Relaxed structures: F-43m GaSb(110) on R-3m RbTmO2(10-14)

3 cells of GaSb(110) on 3 of RbTmO2(10-14), with [1-1-2] along [20-2-1]; the film is strained by +1.1% and −3.5% in the plane and +0.8% along its normal. The learned potential PET-MAD placed the film on the substrate, for up to three pairs of terminations. DFT then relaxed up to 6 Å on each side of the interface, with the rest of the substrate held and the rest of the film rigid, and the same atoms of each slab alone.

The interface (33 Ga, 48 O, 24 Rb, 33 Sb and 24 Tm atoms), relaxed in r2SCAN+rVV10:
162
Lattice="0 7.5617 0 -10.2098 0 0 0 0 57.6" pbc="T T F"
Rb -8.501 4.292 7.013
Rb -5.098 4.292 7.013
Rb -1.694 4.292 7.013
O -6.809 6.624 7.328
O -3.406 6.624 7.328
O -0.003 6.624 7.328
Tm -8.509 0.462 7.603
Tm -5.106 0.462 7.603
Tm -1.703 0.462 7.603
O -6.808 2.032 7.712
O -3.405 2.032 7.712
O -0.001 2.032 7.712
O -8.509 0.632 9.788
O -5.105 0.632 9.788
O -1.702 0.632 9.788
Tm -6.807 2.183 9.996
Tm -3.404 2.183 9.996
Tm -0.001 2.183 9.996
Rb -10.207 5.848 9.996
Rb -6.804 5.848 9.996
Rb -3.401 5.848 9.996
O -8.509 3.636 10.284
O -5.106 3.636 10.284
O -1.703 3.636 10.284
O -6.806 2.214 12.35
O -3.403 2.214 12.35
O 0 2.214 12.35
Tm -8.508 3.684 12.605
Tm -5.105 3.684 12.605
Tm -1.702 3.684 12.605
Rb -8.508 7.465 12.605
Rb -5.105 7.465 12.605
Rb -1.702 7.465 12.605
O -6.806 5.154 12.861
O -3.403 5.154 12.861
O 0 5.154 12.861
O -8.508 3.746 14.868
O -5.105 3.746 14.868
O -1.702 3.746 14.868
Rb -6.806 1.435 15.123
Rb -3.403 1.435 15.123
Rb 0 1.435 15.123
Tm -6.806 5.216 15.123
Tm -3.403 5.216 15.123
Tm 0 5.216 15.123
O -8.508 6.686 15.379
O -5.105 6.686 15.379
O -1.702 6.686 15.379
O -6.806 5.277 17.386
O -3.403 5.277 17.386
O 0 5.277 17.386
Rb -8.508 2.967 17.641
Rb -5.105 2.967 17.641
Rb -1.702 2.967 17.641
Tm -8.508 6.748 17.641
Tm -5.105 6.748 17.641
Tm -1.702 6.748 17.641
O -6.806 0.656 17.897
O -3.403 0.656 17.897
O 0 0.656 17.897
O -8.508 6.809 19.904
O -5.105 6.809 19.904
O -1.702 6.809 19.904
Tm -6.806 0.718 20.159
Tm -3.403 0.718 20.159
Tm 0 0.718 20.159
Rb -6.806 4.498 20.159
Rb -3.403 4.498 20.159
Rb 0 4.498 20.159
O -8.508 2.188 20.415
O -5.105 2.188 20.415
O -1.702 2.188 20.415
O -10.205 0.773 22.421
O -6.806 0.776 22.427
O -3.403 0.791 22.41
Tm -8.514 2.234 22.692
Tm -5.094 2.198 22.68
Tm -1.704 2.213 22.676
Rb -8.494 6.108 22.741
Rb -5.08 6.082 22.68
Rb -1.726 6.073 22.703
O -3.404 3.692 22.92
O -10.189 3.739 23.01
O -6.821 3.723 22.972
O -8.507 2.319 24.867
O -1.7 2.293 24.886
O -5.102 2.308 24.958
Tm -6.743 3.712 25.121
Tm -3.397 3.859 25.059
Tm -0.08 3.697 25.192
O -5.147 5.173 25.165
O -1.666 5.175 25.253
Rb -0.066 0.049 25.366
Rb -6.73 0.106 25.504
Rb -3.382 0.051 25.827
O -8.46 4.868 26.24
Ga -8.022 5.321 28.007
Sb -1.884 2.828 28.247
Sb -5.303 5.412 28.188
Sb -8.726 0.33 28.388
Ga -4.395 3.081 28.915
Ga -0.995 0.497 29.051
Sb -8.785 4.034 30.372
Sb -5.468 1.419 30.636
Ga -8.085 1.498 30.649
Ga -1.176 3.95 30.587
Ga -4.779 6.394 30.585
Sb -2.146 6.419 30.688
Ga -8.101 5.187 32.694
Sb -8.854 0.177 32.788
Ga -1.248 0.188 32.804
Ga -4.637 2.712 32.798
Sb -2.031 2.714 32.764
Sb -5.495 5.212 32.813
Ga -8.068 1.446 34.951
Sb -5.467 1.444 34.952
Sb -8.87 3.964 34.952
Ga -1.261 3.966 34.951
Ga -4.665 6.487 34.951
Sb -2.064 6.485 34.952
Sb -8.87 0.184 37.128
Ga -1.261 0.185 37.128
Ga -4.665 2.706 37.128
Sb -2.064 2.704 37.128
Ga -8.068 5.226 37.128
Sb -5.467 5.225 37.128
Ga -8.068 1.446 39.305
Sb -5.467 1.444 39.305
Sb -8.87 3.964 39.305
Ga -1.261 3.966 39.305
Ga -4.665 6.487 39.305
Sb -2.064 6.485 39.305
Sb -8.87 0.184 41.482
Ga -1.261 0.185 41.482
Ga -4.665 2.706 41.482
Sb -2.064 2.704 41.482
Ga -8.068 5.226 41.482
Sb -5.467 5.225 41.482
Ga -8.068 1.446 43.659
Sb -5.467 1.444 43.659
Sb -8.87 3.964 43.659
Ga -1.261 3.966 43.659
Ga -4.665 6.487 43.659
Sb -2.064 6.485 43.659
Ga -1.254 0.2 45.816
Ga -4.658 2.721 45.816
Ga -8.061 5.241 45.816
Sb -8.856 0.207 45.857
Sb -2.049 2.727 45.857
Sb -5.452 5.248 45.857
Sb -5.476 1.438 47.97
Sb -8.879 3.959 47.97
Sb -2.072 6.48 47.97
Ga -8.088 1.427 48.111
Ga -1.282 3.947 48.111
Ga -4.685 6.468 48.111
Ga -0.98 0.561 49.674
Ga -4.383 3.082 49.674
Ga -7.786 5.602 49.674
Sb -8.725 0.35 50.469
Sb -1.919 2.87 50.469
Sb -5.322 5.391 50.469

The strained slab of F-43m GaSb(110) alone (33 Ga and 33 Sb atoms), relaxed in r2SCAN+rVV10:
66
Lattice="0 7.5617 0 -10.2098 0 0 0 0 35.84" pbc="T T F"
Sb -8.693 0.365 6.764
Sb -1.886 2.886 6.763
Sb -5.289 5.407 6.763
Ga -0.951 0.568 7.545
Ga -4.354 3.089 7.545
Ga -7.757 5.609 7.545
Ga -8.063 1.436 9.127
Ga -1.257 3.957 9.127
Ga -4.66 6.478 9.127
Sb -5.451 1.447 9.256
Sb -8.854 3.968 9.256
Sb -2.048 6.488 9.256
Sb -8.833 0.221 11.367
Ga -1.23 0.215 11.416
Ga -4.633 2.736 11.416
Sb -2.026 2.742 11.367
Ga -8.036 5.256 11.416
Sb -5.43 5.262 11.367
Ga -8.042 1.462 13.567
Sb -5.441 1.46 13.567
Sb -8.844 3.981 13.567
Ga -1.235 3.983 13.567
Ga -4.638 6.503 13.567
Sb -2.038 6.502 13.567
Sb -8.844 0.2 15.744
Ga -1.235 0.202 15.744
Ga -4.638 2.723 15.744
Sb -2.038 2.721 15.744
Ga -8.042 5.243 15.744
Sb -5.441 5.241 15.744
Ga -8.042 1.462 17.921
Sb -5.441 1.46 17.921
Sb -8.844 3.981 17.921
Ga -1.235 3.983 17.921
Ga -4.638 6.503 17.921
Sb -2.038 6.502 17.921
Sb -8.844 0.2 20.098
Ga -1.235 0.202 20.098
Ga -4.638 2.723 20.098
Sb -2.038 2.721 20.098
Ga -8.042 5.243 20.098
Sb -5.441 5.241 20.098
Ga -8.042 1.462 22.275
Sb -5.441 1.46 22.275
Sb -8.844 3.981 22.275
Ga -1.235 3.983 22.275
Ga -4.638 6.503 22.275
Sb -2.038 6.502 22.275
Ga -1.228 0.217 24.432
Ga -4.631 2.737 24.432
Ga -8.035 5.258 24.432
Sb -8.829 0.223 24.473
Sb -2.023 2.744 24.473
Sb -5.426 5.264 24.473
Sb -5.45 1.455 26.586
Sb -8.853 3.976 26.586
Sb -2.046 6.496 26.586
Ga -8.062 1.443 26.727
Ga -1.256 3.964 26.727
Ga -4.659 6.484 26.727
Ga -0.954 0.578 28.29
Ga -4.357 3.098 28.29
Ga -7.76 5.619 28.29
Sb -8.699 0.366 29.085
Sb -1.893 2.887 29.085
Sb -5.296 5.407 29.085
